Relaxed point defects in Mg2SnGeN4 (Pmn21)

Each is one defect in a periodic cell, named by the atoms that it adds and removes. Nearby atoms may have rearranged, and its site needn't be the most stable one. Unless it was free, the lattice is the bulk crystal's, which may come from another functional.

One interstitial Mg atom (Ge8Mg17N32Sn8), loosely relaxed in r2SCAN:
65
Lattice="6.5318 5.8556 -5.3288 6.5318 -5.8556 -5.3288 -6.5318 5.8556 -5.3288" pbc="T T T"
Mg 4.864 4.843 -13.383
N 3.254 3.69 -12.848
N 6.513 3.954 -12.571
N 4.457 6.691 -12.58
Sn 3.371 3.898 -10.793
Mg 1.63 0.9 -10.71
Mg 4.88 0.971 -10.686
Mg 11.468 0.981 -10.666
Ge 6.552 3.919 -10.698
Mg 1.619 6.781 -10.653
Mg 8.154 1.009 -10.612
Mg 4.846 6.791 -10.552
N 6.504 2.129 -10.112
N 0.007 7.967 -10.081
N 0.058 2.131 -10.034
N 1.552 4.759 -9.985
N 5.048 4.826 -10.034
N 9.82 1.928 -9.881
N 3.224 1.989 -9.877
N 3.225 7.786 -9.865
Mg 1.585 2.994 -8.886
Mg 4.934 -1.005 -8.053
Mg 8.17 -0.983 -8.073
Mg 1.647 -0.955 -8.011
Ge 3.453 1.823 -7.95
Ge 9.694 1.919 -8.009
Sn 6.555 2.046 -8.038
Mg -1.604 4.818 -8.005
Mg 4.885 4.878 -7.972
Sn -0.019 7.91 -8.006
Ge 3.272 7.855 -8.005
Sn -0.264 1.669 -7.825
Mg 1.651 5.106 -7.743
N 1.824 1.036 -7.471
N 3.23 3.691 -7.476
N 3.295 -2.079 -7.43
N 4.942 0.947 -7.393
N 8.184 0.981 -7.428
N -3.268 3.705 -7.435
N -1.729 6.839 -7.444
N 4.791 6.885 -7.423
N 6.559 -1.958 -7.278
N 0.069 3.775 -7.337
N 1.731 7.018 -7.336
N 6.53 3.928 -7.237
Sn 3.269 -2.022 -5.351
Ge 6.485 -1.943 -5.417
Mg 1.638 0.946 -5.383
Sn -3.272 3.807 -5.36
Sn 3.28 3.808 -5.365
Ge 0.006 3.868 -5.437
Ge 6.544 3.891 -5.367
Mg 4.938 0.944 -5.306
N 1.53 4.832 -4.86
N 1.546 -1.027 -4.76
N 4.998 -1.031 -4.759
N -0.007 2.09 -4.811
N -4.992 4.811 -4.763
N -1.518 4.815 -4.825
N 5.007 4.833 -4.795
N 3.27 1.901 -4.614
Mg 1.646 -0.986 -2.683
Ge 3.268 1.893 -2.738
Sn 0.014 1.99 -2.715
N 1.741 0.989 -2.115

One interstitial Mg atom (Ge20Mg41N80Sn20, charge +2), loosely relaxed in r2SCAN:
161
Lattice="-13.0637 0 0 -6.5318 -5.8556 10.6576 -6.5318 11.7113 5.3288" pbc="T T T"
Mg -14.696 -0.963 2.632
Mg -4.9 -0.962 2.633
Ge -3.265 1.945 2.611
Sn -13.053 2.029 2.634
Ge -9.796 1.962 2.639
Sn -6.541 2.03 2.633
Mg -11.416 -0.96 2.682
Mg -8.178 -0.96 2.681
Mg -14.697 4.877 2.67
Mg -11.415 4.899 2.663
Mg -8.181 4.899 2.663
Mg -4.9 4.878 2.67
N -14.79 1.022 3.205
N -11.328 1.031 3.245
N -8.264 1.03 3.245
N -4.804 1.022 3.205
N -9.798 3.748 3.235
N -3.266 3.727 3.204
N -14.81 6.855 3.235
N -11.317 6.918 3.237
N -8.276 6.918 3.237
N -4.784 6.856 3.236
N -13.052 3.925 3.414
N -6.544 3.926 3.414
Sn -16.33 -2.004 5.291
Sn -9.798 -2.033 5.309
Ge -13.073 -1.934 5.287
Ge -6.522 -1.934 5.287
Mg -14.681 0.974 5.301
Mg -11.433 0.977 5.335
Mg -8.162 0.976 5.335
Mg -4.915 0.974 5.301
Sn -16.33 3.823 5.281
Sn -9.798 3.838 5.311
Ge -13.058 3.905 5.284
Ge -6.537 3.905 5.284
Mg -17.963 6.815 5.323
Mg -14.696 6.815 5.322
Mg -11.434 6.822 5.328
Mg -8.161 6.822 5.328
Sn -16.329 9.688 5.305
Ge -13.114 9.733 5.334
Sn -9.798 9.689 5.307
Ge -6.48 9.734 5.336
N -11.548 10.691 5.835
N -8.048 10.692 5.834
N -14.598 -1.011 5.895
N -11.521 -1.038 5.907
N -8.074 -1.038 5.907
N -4.998 -1.01 5.896
N -13.064 2.127 5.901
N -6.531 2.127 5.901
N -18.058 4.824 5.876
N -14.602 4.824 5.876
N -11.534 4.836 5.906
N -8.062 4.836 5.906
N -13.066 7.957 5.906
N -6.529 7.957 5.907
N -18.044 10.694 5.93
N -14.615 10.694 5.929
N -16.33 1.919 6.048
N -9.797 1.942 6.096
N -16.329 7.792 6.073
N -9.797 7.799 6.074
Ge -16.33 1.919 7.91
Mg -17.955 4.897 7.944
Mg -14.705 4.897 7.944
Ge -16.329 7.811 7.934
Ge -16.33 -3.888 7.956
Sn -13.076 -3.832 7.958
Sn -6.52 -3.833 7.958
Ge -9.798 -3.727 8.048
Mg -17.96 -0.968 7.987
Mg -14.7 -0.968 7.986
Mg -11.448 -0.918 7.997
Mg -8.148 -0.919 7.997
Ge -9.797 1.974 7.965
Sn -13.071 2.056 7.975
Sn -6.524 2.055 7.975
Mg -11.433 4.897 7.999
Mg -8.163 4.897 7.999
Ge -9.797 7.817 7.952
Sn -19.609 7.885 7.968
Sn -13.049 7.884 7.967
N -16.33 3.725 8.486
N -17.864 6.881 8.53
N -14.793 6.88 8.529
N -9.798 9.607 8.535
N -16.33 -2.111 8.563
N -9.798 -2.005 8.615
N -17.865 1.031 8.558
N -14.794 1.031 8.559
N -11.34 1.059 8.572
N -8.255 1.059 8.573
N -9.797 3.76 8.568
N -11.323 6.889 8.566
N -8.271 6.889 8.566
N -16.329 9.578 8.574
N -13.051 -1.943 8.746
N -6.545 -1.944 8.747
N -19.597 9.784 8.744
N -13.062 9.783 8.744
N -19.562 3.956 8.784
N -13.097 3.957 8.784
Sn -16.33 3.712 10.517
Sn -16.33 -2.023 10.639
Ge -19.593 -1.948 10.624
Ge -13.067 -1.948 10.624
Mg -17.981 0.951 10.644
Mg -14.678 0.951 10.644
Sn -9.798 3.848 10.637
Mg -18.054 6.882 10.554
Mg -14.604 6.883 10.553
Mg -17.965 -4.883 10.664
Mg -14.694 -4.883 10.664
Mg -11.435 -4.867 10.651
Mg -8.161 -4.866 10.652
Sn -9.798 -1.961 10.709
Mg -11.445 1.002 10.656
Mg -8.152 1.002 10.657
Ge -19.574 3.94 10.652
Ge -13.086 3.94 10.653
Mg -21.242 6.842 10.652
Mg -11.417 6.841 10.651
N -19.599 -3.734 11.21
N -13.059 -3.734 11.21
N -18.063 -1.023 11.227
N -14.597 -1.023 11.227
N -11.552 -0.993 11.236
N -8.044 -0.993 11.236
N -19.571 2.155 11.231
N -13.088 2.155 11.231
N -21.114 4.857 11.241
N -11.545 4.857 11.242
N -19.614 7.99 11.217
N -13.045 7.99 11.217
N -17.965 4.868 11.304
N -14.694 4.869 11.304
N -16.329 -3.917 11.422
N -9.798 -3.899 11.386
N -16.33 1.896 11.402
N -9.798 1.953 11.418
N -22.861 7.813 11.414
N -16.329 7.737 11.46
Mg -16.327 5.794 12.285
Ge -22.861 1.946 13.291
Sn -19.622 1.981 13.3
Ge -16.329 1.988 13.27
Sn -13.036 1.982 13.3
Mg -21.279 4.89 13.321
Mg -11.38 4.889 13.321
Mg -18.16 4.795 13.553
Mg -14.5 4.794 13.56
N -16.33 3.838 13.837
N -17.81 6.854 13.833
N -14.849 6.854 13.833
N -22.861 3.726 13.892
N -24.393 6.879 13.896
N -21.329 6.879 13.896
N -19.737 3.845 14.129
N -12.921 3.845 14.13
